Relaxed structures from a DFT study of Bi on In's site in In2O3 (Ia-3)

They can include metastable forms and reference structures, such as a clean host or a free molecule. Learned potentials proposed many of the starting structures, and made any amorphous part.

A periodic cell (BiIn63O96, charge +2), relaxed in HSE06:
160
Lattice="-10.1395 0 10.1395 -10.1395 0 -10.1395 0 -10.1395 -10.1395" pbc="T T T"
O -8.954 -9.01 -16.738
O -11.701 -8.939 -16.318
In -10.161 -7.57 -15.59
In -7.615 -9.827 -15.258
O -13.641 -8.951 -14.091
O -8.983 -8.502 -13.976
O -11.246 -6.643 -14.022
O -6.302 -8.983 -13.571
In -12.675 -7.611 -12.684
Bi -7.605 -7.605 -12.674
In -10.521 -5.048 -12.709
O -8.908 -6.226 -11.777
O -11.288 -9.018 -11.694
O -6.227 -6.708 -11.371
O -8.501 -8.907 -11.296
O -14.07 -8.575 -11.332
O -3.964 -8.566 -11.325
O -11.669 -6.255 -11.269
O -11.248 -3.508 -11.34
In -10.19 -7.594 -10.451
In -12.683 -9.805 -10.129
In -2.52 -9.798 -10.13
In -7.595 -5.382 -10.089
In -12.671 -4.723 -10.139
In -15.205 -7.603 -9.799
In -5.049 -7.639 -9.758
In -10.147 -2.523 -9.794
O -6.644 -8.953 -9.033
O -16.775 -8.947 -8.999
O -9.019 -6.625 -8.991
O -13.631 -6.267 -9.033
O -3.509 -6.27 -9.03
O -8.582 -3.866 -9.021
O -11.703 -1.195 -9.018
O -11.258 -8.581 -8.936
O -1.11 -8.57 -8.938
O -14.089 -3.507 -8.944
O -14.018 -9.022 -8.57
O -3.87 -9.04 -8.562
O -16.398 -6.187 -8.57
O -6.256 -6.2 -8.61
O -11.332 -3.952 -8.577
O -8.943 -1.106 -8.56
In -17.739 -7.594 -7.605
In -12.675 -7.605 -7.604
In -7.611 -7.615 -7.604
In -2.535 -7.605 -7.604
In -14.864 -5.063 -7.616
In -9.805 -5.06 -7.596
In -4.723 -5.069 -7.608
In -12.674 -2.536 -7.604
In -7.605 -2.535 -7.604
In -10.487 -0.001 -7.6
O -8.951 -9.022 -6.638
O -11.332 -6.188 -6.639
O -1.201 -6.169 -6.647
O -16.41 -3.961 -6.631
O -6.267 -3.964 -6.648
O -14.015 -1.121 -6.632
O -6.189 -8.575 -6.271
O -14.092 -6.628 -6.272
O -3.961 -6.639 -6.27
O -9.022 -3.501 -6.261
O -11.257 -1.562 -6.261
O -11.719 -8.942 -6.175
O -16.331 -8.584 -6.217
O -18.706 -6.256 -6.175
O -8.575 -6.262 -6.209
O -13.647 -3.878 -6.187
O -3.507 -3.875 -6.19
O -6.628 -1.203 -6.187
In -10.145 -7.607 -5.41
In -15.209 -2.539 -5.416
In -5.063 -2.547 -5.414
In -7.608 -9.798 -5.066
In -12.666 -5.405 -5.08
In -2.551 -5.412 -5.079
In -17.779 -4.689 -5.091
In -7.603 -4.729 -5.074
In -12.687 -0.345 -5.077
In -15.16 -7.615 -4.757
In -5.074 -7.608 -4.727
In -10.15 -2.543 -4.735
O -6.637 -6.263 -3.957
O -11.709 -3.878 -3.952
O -1.578 -3.87 -3.97
O -13.68 -8.954 -3.939
O -9.028 -8.573 -3.876
O -11.28 -6.635 -3.877
O -16.848 -6.302 -3.913
O -16.34 -3.541 -3.884
O -6.187 -3.501 -3.881
O -14.104 -1.579 -3.872
O -3.962 -1.562 -3.869
O -8.585 -1.148 -3.948
O -6.264 -9.027 -3.503
O -14.062 -6.191 -3.514
O -3.869 -6.189 -3.505
O -19.093 -3.964 -3.496
O -8.947 -3.93 -3.504
O -11.343 -1.118 -3.511
In -9.798 -10.136 -2.532
In -12.674 -7.599 -2.524
In -7.605 -7.605 -2.534
In -10.48 -5.065 -2.532
In -5.412 -5.074 -2.537
In -15.522 -5.02 -2.544
In -17.755 -2.535 -2.529
In -12.675 -2.535 -2.534
In -7.595 -2.535 -2.54
In -2.535 -2.535 -2.534
In -14.869 -0.005 -2.537
In -9.828 -0.05 -2.524
In -4.689 -0.022 -2.5
O -11.341 -9.021 -1.564
O -8.946 -6.182 -1.566
O -14.006 -3.952 -1.558
O -3.869 -3.96 -1.569
O -16.402 -1.14 -1.565
O -6.257 -1.106 -1.573
O -6.183 -6.637 -1.193
O -11.245 -3.491 -1.197
O -19.162 -1.569 -1.188
O -9.01 -1.529 -1.185
O -8.573 -8.946 -1.112
O -11.708 -6.258 -1.117
O -16.765 -3.922 -1.121
O -6.634 -3.868 -1.119
O -13.64 -1.192 -1.117
O -3.493 -1.2 -1.099
In -10.136 -7.602 -0.342
In -5.061 -2.551 -0.341
In -15.199 -2.526 -0.334
In -7.602 -5.412 -0.003
In -12.663 -4.725 0.008
In -7.571 -0.381 0.022
In -17.747 -0.341 0.005
In -10.14 -2.531 0.347
O -8.571 -3.869 1.11
O -11.702 -1.192 1.118
O -9.021 -6.634 1.202
O -14.092 -3.507 1.192
O -16.327 -1.569 1.192
O -6.169 -1.577 1.201
O -11.335 -3.949 1.563
O -8.939 -1.109 1.562
In -9.798 -5.06 2.519
In -12.675 -2.534 2.535
In -7.605 -2.535 2.535
In -15.544 -0.01 2.527
In -10.485 -0.007 2.547
In -5.412 -0.01 2.551
O -14.018 -1.118 3.508
O -9.041 -3.493 3.87
O -11.261 -1.563 3.875
O -6.639 -1.201 3.961
In -12.679 -0.347 5.07
In -10.149 -2.519 5.412
O -8.576 -1.202 6.189
O -11.341 -1.11 6.639

A periodic cell (BiIn63O96), relaxed in HSE06:
160
Lattice="-10.1395 0 10.1395 -10.1395 0 -10.1395 0 -10.1395 -10.1395" pbc="T T T"
O -8.947 -9.029 -16.778
O -11.709 -8.945 -16.328
In -10.137 -7.61 -15.568
In -7.605 -9.797 -15.209
O -13.646 -8.952 -14.103
O -9.023 -8.576 -14.017
O -11.249 -6.642 -14.047
O -6.263 -9.029 -13.641
In -12.653 -7.65 -12.708
In -7.596 -7.606 -12.679
In -10.442 -5.089 -12.72
O -11.33 -9.074 -11.707
O -8.917 -6.186 -11.714
O -11.16 -3.471 -11.399
O -8.563 -8.952 -11.263
O -14.088 -8.576 -11.334
O -3.953 -8.574 -11.332
O -6.176 -6.636 -11.335
O -11.63 -6.352 -11.337
In -10.112 -7.642 -10.487
In -12.675 -9.809 -10.14
In -2.535 -9.791 -10.14
In -7.601 -5.412 -10.142
Bi -12.675 -4.755 -10.14
In -15.237 -7.642 -9.792
In -5.07 -7.603 -9.796
In -10.116 -2.51 -9.793
O -16.786 -8.952 -9.016
O -6.642 -8.937 -9.025
O -3.506 -6.265 -9.025
O -8.567 -3.877 -9.023
O -11.715 -1.192 -9.026
O -11.261 -8.576 -8.945
O -1.118 -8.574 -8.947
O -9.03 -6.634 -8.949
O -13.719 -6.352 -8.942
O -14.189 -3.47 -8.881
O -14.019 -9.074 -8.573
O -3.88 -9.024 -8.572
O -16.432 -6.186 -8.566
O -6.266 -6.183 -8.573
O -8.941 -1.107 -8.569
O -11.289 -3.876 -8.498
In -5.422 -10.131 -7.603
In -17.754 -7.606 -7.601
In -12.697 -7.65 -7.572
In -7.607 -7.601 -7.607
In -2.537 -7.604 -7.607
In -14.908 -5.089 -7.559
In -9.782 -5.067 -7.588
In -4.726 -5.07 -7.606
In -12.697 -2.509 -7.58
In -7.601 -2.537 -7.605
In -10.489 0 -7.607
O -8.949 -9.02 -6.637
O -11.342 -6.19 -6.647
O -1.198 -6.186 -6.65
O -6.261 -3.956 -6.637
O -16.422 -3.949 -6.618
O -14.025 -1.101 -6.622
O -16.327 -8.576 -6.262
O -6.189 -8.567 -6.262
O -3.957 -6.637 -6.263
O -9.013 -3.498 -6.256
O -11.256 -1.557 -6.259
O -11.703 -8.952 -6.176
O -14.1 -6.642 -6.232
O -18.717 -6.263 -6.183
O -8.572 -6.262 -6.182
O -13.655 -3.877 -6.172
O -3.504 -3.879 -6.184
O -6.638 -1.198 -6.182
In -10.14 -7.601 -5.415
In -15.216 -2.529 -5.405
In -5.068 -2.539 -5.413
In -7.605 -9.79 -5.07
In -12.675 -5.416 -5.065
In -2.535 -5.416 -5.075
In -17.744 -4.727 -5.07
In -7.605 -4.72 -5.07
In -12.67 -0.346 -5.066
In -15.213 -7.61 -4.712
In -5.07 -7.601 -4.725
In -10.142 -2.539 -4.727
O -13.64 -8.945 -3.952
O -16.772 -6.263 -3.956
O -6.637 -6.262 -3.957
O -11.706 -3.878 -3.956
O -1.554 -3.877 -3.968
O -8.572 -1.198 -3.957
O -9.02 -8.567 -3.877
O -11.252 -6.637 -3.877
O -16.318 -3.502 -3.868
O -6.197 -3.498 -3.884
O -14.094 -1.565 -3.871
O -3.953 -1.557 -3.881
O -6.261 -9.02 -3.503
O -14.012 -6.186 -3.49
O -3.868 -6.19 -3.493
O -8.948 -3.956 -3.502
O -19.067 -3.949 -3.522
O -11.333 -1.125 -3.508
In -5.428 -5.067 -2.552
In -2.513 -2.509 -2.56
In -9.788 -10.131 -2.537
In -12.672 -7.604 -2.533
In -7.603 -7.601 -2.533
In -15.55 -5.069 -2.532
In -10.484 -5.07 -2.534
In -17.738 -2.53 -2.535
In -12.675 -2.538 -2.535
In -7.609 -2.537 -2.535
In -14.865 -0.002 -2.532
In -9.79 -0.014 -2.543
In -4.721 0 -2.533
O -11.329 -9.024 -1.568
O -8.943 -6.183 -1.567
O -14.012 -3.956 -1.563
O -3.921 -3.875 -1.643
O -16.399 -1.112 -1.565
O -6.268 -1.107 -1.57
O -6.18 -6.634 -1.191
O -11.254 -3.505 -1.196
O -9.022 -1.57 -1.194
O -19.146 -1.547 -1.194
O -8.568 -8.937 -1.114
O -11.704 -6.265 -1.115
O -16.774 -3.872 -1.115
O -6.642 -3.877 -1.116
O -13.645 -1.202 -1.116
O -3.495 -1.192 -1.113
In -10.14 -7.603 -0.344
In -15.208 -2.537 -0.342
In -5.094 -2.51 -0.346
In -7.609 -5.412 0.002
In -12.675 -4.727 0
In -17.74 -0.342 -0.003
In -7.61 -0.342 0.003
In -10.142 -2.537 0.342
O -8.576 -3.872 1.115
O -11.705 -1.202 1.116
O -9.034 -6.636 1.195
O -14.096 -3.505 1.196
O -16.328 -1.57 1.193
O -6.203 -1.547 1.194
O -11.337 -3.956 1.563
O -8.95 -1.112 1.565
In -9.8 -5.069 2.532
In -12.674 -2.538 2.534
In -7.612 -2.53 2.535
In -15.56 -0.014 2.543
In -10.484 -0.002 2.532
O -14.016 -1.125 3.508
O -9.031 -3.502 3.868
O -11.256 -1.565 3.871
O -6.64 -1.191 3.955
In -12.679 -0.345 5.066
In -10.133 -2.529 5.404
O -8.57 -1.191 6.184
O -11.324 -1.101 6.622

A periodic cell (BiIn63O96, charge +2), relaxed in DD-r2SCAN (23.2% exact exchange):
160
Lattice="-10.079 0 10.079 -10.079 0 -10.079 0 -10.079 -10.079" pbc="T T T"
O -8.899 -8.96 -16.638
O -11.633 -8.884 -16.217
In -10.1 -7.527 -15.495
In -7.569 -9.77 -15.166
O -13.56 -8.895 -14.009
O -8.931 -8.451 -13.89
O -11.175 -6.605 -13.935
O -6.268 -8.931 -13.49
In -12.6 -7.564 -12.607
Bi -7.56 -7.559 -12.598
In -10.456 -5.019 -12.63
O -8.852 -6.188 -11.706
O -11.223 -8.966 -11.624
O -13.989 -8.524 -11.265
O -3.945 -8.514 -11.262
O -6.188 -6.667 -11.306
O -11.178 -3.486 -11.274
O -8.451 -8.851 -11.227
O -11.6 -6.22 -11.198
In -10.128 -7.55 -10.387
In -12.607 -9.747 -10.068
In -2.506 -9.739 -10.07
In -12.595 -4.695 -10.078
In -7.551 -5.348 -10.03
In -15.115 -7.558 -9.741
In -5.019 -7.591 -9.701
In -10.087 -2.507 -9.736
O -6.606 -8.896 -8.983
O -13.55 -6.232 -8.982
O -3.487 -6.235 -8.979
O -8.531 -3.84 -8.971
O -11.634 -1.189 -8.967
O -16.675 -8.892 -8.949
O -11.187 -8.53 -8.879
O -1.101 -8.519 -8.882
O -8.967 -6.585 -8.934
O -14.008 -3.485 -8.889
O -6.22 -6.159 -8.558
O -13.932 -8.971 -8.517
O -3.846 -8.988 -8.511
O -16.303 -6.148 -8.519
O -11.267 -3.931 -8.525
O -8.887 -1.096 -8.509
In -17.634 -7.551 -7.559
In -12.599 -7.559 -7.559
In -7.565 -7.568 -7.558
In -2.52 -7.559 -7.559
In -14.777 -5.032 -7.572
In -9.748 -5.029 -7.551
In -4.696 -5.039 -7.563
In -12.599 -2.52 -7.558
In -7.56 -2.52 -7.559
In -10.424 0 -7.555
O -8.895 -8.97 -6.598
O -11.267 -6.148 -6.6
O -1.195 -6.13 -6.606
O -16.314 -3.941 -6.592
O -6.233 -3.944 -6.609
O -13.93 -1.111 -6.593
O -16.232 -8.533 -6.183
O -6.149 -8.524 -6.236
O -14.012 -6.588 -6.238
O -3.939 -6.6 -6.235
O -8.524 -6.226 -6.168
O -3.486 -3.85 -6.15
O -8.971 -3.479 -6.226
O -11.188 -1.553 -6.226
O -11.649 -8.886 -6.135
O -18.593 -6.223 -6.134
O -13.566 -3.853 -6.147
O -6.589 -1.199 -6.146
In -10.084 -7.561 -5.377
In -15.119 -2.524 -5.383
In -5.033 -2.533 -5.381
In -17.671 -4.663 -5.06
In -7.563 -9.74 -5.036
In -12.591 -5.371 -5.049
In -2.535 -5.379 -5.048
In -7.558 -4.702 -5.043
In -12.612 -0.342 -5.046
In -15.071 -7.568 -4.73
In -5.043 -7.562 -4.699
In -10.09 -2.528 -4.707
O -13.599 -8.899 -3.919
O -11.209 -6.595 -3.852
O -16.747 -6.267 -3.891
O -6.598 -6.228 -3.936
O -11.641 -3.852 -3.931
O -1.568 -3.845 -3.948
O -16.239 -3.519 -3.859
O -6.149 -3.48 -3.855
O -8.534 -1.144 -3.926
O -8.977 -8.521 -3.85
O -14.023 -1.57 -3.846
O -3.941 -1.553 -3.843
O -6.229 -8.976 -3.481
O -13.975 -6.153 -3.493
O -3.843 -6.149 -3.483
O -18.975 -3.944 -3.473
O -8.893 -3.91 -3.483
O -11.279 -1.107 -3.49
In -9.74 -10.076 -2.516
In -12.599 -7.554 -2.51
In -7.56 -7.559 -2.519
In -15.428 -4.991 -2.528
In -10.417 -5.035 -2.518
In -5.38 -5.043 -2.522
In -17.648 -2.519 -2.514
In -12.599 -2.52 -2.519
In -7.551 -2.52 -2.524
In -2.52 -2.52 -2.519
In -14.781 -0.004 -2.521
In -9.771 -0.048 -2.51
In -4.663 -0.021 -2.487
O -11.276 -8.97 -1.555
O -8.891 -6.142 -1.557
O -3.844 -3.939 -1.56
O -16.306 -1.13 -1.555
O -6.223 -1.095 -1.565
O -13.92 -3.932 -1.548
O -6.143 -6.597 -1.188
O -11.175 -3.47 -1.192
O -19.05 -1.56 -1.183
O -8.96 -1.52 -1.179
O -8.522 -8.89 -1.102
O -11.639 -6.224 -1.108
O -16.664 -3.896 -1.112
O -6.595 -3.843 -1.109
O -13.558 -1.187 -1.107
O -3.473 -1.194 -1.09
In -10.076 -7.556 -0.339
In -15.109 -2.512 -0.331
In -5.031 -2.534 -0.339
In -7.557 -5.379 -0.003
In -12.586 -4.697 0.008
In -7.528 -0.377 0.022
In -17.64 -0.338 0.005
In -10.08 -2.516 0.345
O -8.519 -3.843 1.101
O -11.633 -1.187 1.109
O -8.971 -6.595 1.197
O -14.011 -3.486 1.188
O -16.227 -1.561 1.188
O -6.131 -1.567 1.195
O -11.269 -3.928 1.555
O -8.884 -1.099 1.554
In -9.74 -5.031 2.506
In -12.6 -2.519 2.52
In -7.56 -2.52 2.52
In -15.451 -0.01 2.512
In -10.422 -0.007 2.533
In -5.38 -0.009 2.535
O -13.932 -1.108 3.487
O -8.989 -3.473 3.846
O -11.191 -1.554 3.851
O -6.6 -1.196 3.939
In -12.603 -0.344 5.04
In -10.088 -2.505 5.38
O -8.524 -1.197 6.149
O -11.276 -1.101 6.6

A periodic cell (BiIn63O96), relaxed in DD-r2SCAN (23.2% exact exchange):
160
Lattice="-10.079 0 10.079 -10.079 0 -10.079 0 -10.079 -10.079" pbc="T T T"
O -8.892 -8.977 -16.677
O -11.64 -8.889 -16.227
In -10.077 -7.564 -15.474
In -7.56 -9.739 -15.118
O -13.566 -8.896 -14.022
O -11.181 -6.602 -13.961
O -8.972 -8.523 -13.931
O -6.228 -8.977 -13.559
In -12.577 -7.605 -12.633
In -7.55 -7.56 -12.603
In -10.379 -5.058 -12.645
O -11.264 -9.022 -11.636
O -8.863 -6.147 -11.643
O -14.007 -8.523 -11.269
O -3.932 -8.521 -11.267
O -6.137 -6.596 -11.269
O -11.561 -6.318 -11.268
O -11.084 -3.448 -11.338
O -8.511 -8.896 -11.194
In -10.051 -7.597 -10.423
In -12.599 -9.75 -10.079
In -2.52 -9.732 -10.079
In -7.556 -5.378 -10.081
Bi -12.6 -4.731 -10.079
In -15.148 -7.597 -9.734
In -5.04 -7.557 -9.738
In -10.057 -2.494 -9.735
O -16.688 -8.896 -8.964
O -6.604 -8.88 -8.974
O -3.485 -6.228 -8.973
O -8.516 -3.851 -8.972
O -11.646 -1.186 -8.975
O -11.192 -8.523 -8.888
O -1.108 -8.521 -8.891
O -8.979 -6.594 -8.892
O -13.638 -6.318 -8.889
O -14.115 -3.448 -8.82
O -13.934 -9.022 -8.521
O -3.856 -8.971 -8.52
O -16.336 -6.147 -8.514
O -6.232 -6.142 -8.521
O -8.886 -1.097 -8.517
O -11.221 -3.849 -8.441
In -5.389 -10.07 -7.557
In -17.648 -7.56 -7.554
In -7.562 -7.554 -7.561
In -2.523 -7.558 -7.561
In -4.699 -5.039 -7.56
In -7.556 -2.521 -7.559
In -10.426 0.001 -7.561
In -12.621 -7.605 -7.524
In -14.82 -5.058 -7.512
In -9.725 -5.036 -7.542
In -12.623 -2.493 -7.535
O -8.893 -8.968 -6.598
O -11.277 -6.15 -6.608
O -1.194 -6.145 -6.609
O -16.327 -3.927 -6.578
O -6.227 -3.935 -6.598
O -13.94 -1.09 -6.582
O -16.226 -8.523 -6.226
O -6.15 -8.515 -6.227
O -14.018 -6.602 -6.196
O -3.937 -6.596 -6.226
O -8.962 -3.476 -6.22
O -11.188 -1.547 -6.223
O -11.633 -8.896 -6.135
O -18.605 -6.227 -6.143
O -8.522 -6.226 -6.142
O -13.574 -3.851 -6.13
O -3.483 -3.852 -6.144
O -6.599 -1.192 -6.142
In -10.079 -7.555 -5.382
In -15.126 -2.512 -5.371
In -5.038 -2.522 -5.379
In -7.56 -9.731 -5.039
In -12.6 -5.381 -5.035
In -2.52 -5.381 -5.043
In -17.639 -4.699 -5.039
In -7.56 -4.692 -5.039
In -12.595 -0.342 -5.036
In -15.122 -7.565 -4.683
In -5.04 -7.555 -4.696
In -10.082 -2.522 -4.7
O -13.558 -8.889 -3.93
O -8.97 -8.515 -3.851
O -11.183 -6.596 -3.852
O -16.673 -6.227 -3.935
O -6.598 -6.226 -3.936
O -11.637 -3.852 -3.934
O -1.546 -3.851 -3.948
O -6.158 -3.476 -3.858
O -3.932 -1.547 -3.855
O -8.521 -1.192 -3.936
O -16.219 -3.48 -3.842
O -14.013 -1.555 -3.846
O -6.226 -8.968 -3.48
O -3.843 -6.15 -3.47
O -13.926 -6.145 -3.469
O -18.951 -3.927 -3.5
O -8.893 -3.935 -3.48
O -11.268 -1.114 -3.486
In -9.73 -10.07 -2.521
In -12.597 -7.558 -2.517
In -7.558 -7.554 -2.517
In -15.457 -5.037 -2.517
In -10.421 -5.039 -2.518
In -5.395 -5.036 -2.536
In -17.633 -2.514 -2.519
In -12.6 -2.522 -2.519
In -7.564 -2.521 -2.519
In -2.497 -2.493 -2.543
In -14.778 -0.002 -2.517
In -9.732 -0.014 -2.528
In -4.693 0.001 -2.517
O -11.264 -8.971 -1.558
O -8.888 -6.142 -1.557
O -13.927 -3.934 -1.553
O -3.899 -3.849 -1.638
O -16.304 -1.102 -1.555
O -6.233 -1.097 -1.561
O -6.14 -6.594 -1.186
O -11.184 -3.483 -1.191
O -8.971 -1.56 -1.188
O -19.034 -1.536 -1.188
O -8.516 -8.88 -1.104
O -11.635 -6.228 -1.105
O -6.604 -3.85 -1.106
O -16.674 -3.846 -1.105
O -13.563 -1.196 -1.106
O -3.474 -1.186 -1.103
In -10.08 -7.557 -0.34
In -15.117 -2.52 -0.339
In -5.063 -2.494 -0.343
In -7.564 -5.378 0.003
In -12.599 -4.699 0
In -17.634 -0.338 -0.002
In -7.564 -0.338 0.003
In -10.082 -2.52 0.34
O -8.524 -3.846 1.106
O -11.635 -1.196 1.107
O -8.983 -6.596 1.191
O -14.015 -3.483 1.192
O -16.228 -1.56 1.189
O -6.165 -1.536 1.189
O -11.272 -3.934 1.554
O -8.895 -1.102 1.556
In -9.742 -5.037 2.518
In -12.599 -2.522 2.52
In -7.566 -2.514 2.52
In -15.467 -0.014 2.529
In -10.421 -0.002 2.518
O -13.931 -1.114 3.487
O -8.98 -3.48 3.843
O -11.186 -1.555 3.847
O -6.602 -1.185 3.934
In -12.604 -0.342 5.037
In -10.073 -2.512 5.372
O -8.518 -1.185 6.146
O -11.258 -1.09 6.583

A periodic cell (BiIn63O96, charge +2), relaxed in r2SCAN:
160
Lattice="-10.1569 0 10.1569 -10.1569 0 -10.1569 0 -10.1569 -10.1569" pbc="T T T"
O -8.969 -9.027 -16.771
O -11.724 -8.954 -16.345
In -10.18 -7.586 -15.617
In -7.628 -9.847 -15.285
O -13.664 -8.965 -14.117
O -9.008 -8.527 -14.007
O -11.264 -6.656 -14.044
O -6.306 -9.007 -13.605
In -12.697 -7.623 -12.705
Bi -7.618 -7.618 -12.696
In -10.539 -5.056 -12.728
O -8.93 -6.228 -11.787
O -11.313 -9.035 -11.714
O -14.097 -8.588 -11.352
O -6.229 -6.709 -11.384
O -11.267 -3.512 -11.359
O -8.526 -8.93 -11.306
O -3.973 -8.579 -11.347
O -11.694 -6.266 -11.286
In -10.208 -7.608 -10.466
In -12.693 -4.731 -10.156
In -12.706 -9.822 -10.146
In -2.525 -9.814 -10.148
In -7.609 -5.388 -10.106
In -15.232 -7.616 -9.816
In -5.057 -7.65 -9.774
In -10.165 -2.526 -9.81
O -6.657 -8.966 -9.05
O -13.654 -6.279 -9.05
O -16.805 -8.962 -9.018
O -1.111 -8.583 -8.953
O -9.035 -6.637 -9.001
O -3.512 -6.281 -9.046
O -8.596 -3.87 -9.037
O -14.115 -3.511 -8.959
O -11.726 -1.197 -9.035
O -11.276 -8.596 -8.948
O -3.876 -9.057 -8.575
O -14.041 -9.039 -8.583
O -16.428 -6.197 -8.584
O -6.267 -6.208 -8.62
O -11.352 -3.96 -8.59
O -8.957 -1.106 -8.574
In -17.77 -7.608 -7.618
In -12.697 -7.618 -7.617
In -7.624 -7.627 -7.616
In -2.54 -7.618 -7.617
In -14.89 -5.071 -7.63
In -9.823 -5.068 -7.608
In -4.731 -5.078 -7.621
In -12.696 -2.54 -7.617
In -7.618 -2.539 -7.617
In -10.506 -0.001 -7.614
O -8.966 -9.039 -6.65
O -11.353 -6.197 -6.651
O -1.204 -6.178 -6.659
O -6.279 -3.972 -6.66
O -16.439 -3.969 -6.645
O -14.039 -1.122 -6.645
O -6.198 -8.588 -6.282
O -3.968 -6.652 -6.281
O -14.117 -6.64 -6.286
O -9.039 -3.505 -6.273
O -11.276 -1.567 -6.273
O -11.74 -8.957 -6.184
O -16.358 -8.599 -6.233
O -18.737 -6.269 -6.184
O -8.588 -6.274 -6.216
O -13.669 -3.884 -6.196
O -3.511 -3.881 -6.199
O -6.64 -1.208 -6.197
In -10.162 -7.62 -5.419
In -5.071 -2.552 -5.424
In -15.235 -2.543 -5.426
In -7.621 -9.814 -5.074
In -12.688 -5.413 -5.088
In -2.555 -5.421 -5.086
In -17.807 -4.697 -5.1
In -7.616 -4.737 -5.082
In -12.71 -0.346 -5.085
In -15.186 -7.628 -4.768
In -5.083 -7.621 -4.735
In -10.168 -2.548 -4.743
O -6.65 -6.275 -3.965
O -11.731 -3.883 -3.96
O -1.582 -3.875 -3.978
O -8.6 -1.155 -3.956
O -13.699 -8.969 -3.948
O -9.044 -8.586 -3.881
O -11.296 -6.647 -3.883
O -16.867 -6.306 -3.928
O -16.365 -3.542 -3.89
O -6.197 -3.506 -3.886
O -14.13 -1.583 -3.877
O -3.969 -1.567 -3.875
O -6.276 -9.044 -3.507
O -14.081 -6.201 -3.52
O -3.875 -6.198 -3.509
O -19.124 -3.973 -3.5
O -8.962 -3.94 -3.509
O -11.366 -1.119 -3.517
In -9.815 -10.153 -2.536
In -12.696 -7.612 -2.529
In -7.618 -7.618 -2.539
In -10.498 -5.074 -2.537
In -5.422 -5.082 -2.542
In -15.546 -5.028 -2.548
In -17.785 -2.539 -2.533
In -12.697 -2.539 -2.539
In -7.609 -2.54 -2.544
In -2.54 -2.539 -2.539
In -9.848 -0.05 -2.529
In -14.895 -0.004 -2.54
In -4.697 -0.022 -2.506
O -11.361 -9.038 -1.568
O -8.961 -6.192 -1.57
O -14.027 -3.96 -1.56
O -3.875 -3.968 -1.573
O -16.431 -1.138 -1.568
O -6.27 -1.106 -1.577
O -6.192 -6.649 -1.196
O -11.263 -3.496 -1.2
O -19.196 -1.572 -1.191
O -9.028 -1.536 -1.187
O -8.586 -8.96 -1.112
O -11.73 -6.27 -1.118
O -16.794 -3.923 -1.122
O -6.648 -3.874 -1.119
O -13.662 -1.195 -1.118
O -3.498 -1.203 -1.099
In -10.154 -7.615 -0.342
In -5.07 -2.554 -0.342
In -15.226 -2.53 -0.334
In -7.615 -5.421 -0.003
In -12.684 -4.733 0.008
In -7.586 -0.382 0.023
In -17.777 -0.341 0.005
In -10.158 -2.536 0.349
O -8.584 -3.875 1.111
O -11.724 -1.195 1.119
O -9.038 -6.647 1.205
O -14.117 -3.512 1.196
O -16.355 -1.573 1.196
O -6.179 -1.581 1.204
O -11.355 -3.957 1.568
O -8.955 -1.109 1.567
In -9.815 -5.07 2.525
In -12.697 -2.539 2.539
In -7.618 -2.539 2.54
In -15.571 -0.01 2.531
In -10.503 -0.007 2.553
In -5.422 -0.009 2.555
O -14.041 -1.119 3.513
O -9.057 -3.497 3.876
O -11.279 -1.568 3.882
O -6.653 -1.204 3.968
In -12.7 -0.348 5.079
In -10.166 -2.524 5.422
O -8.589 -1.204 6.199
O -11.361 -1.111 6.653
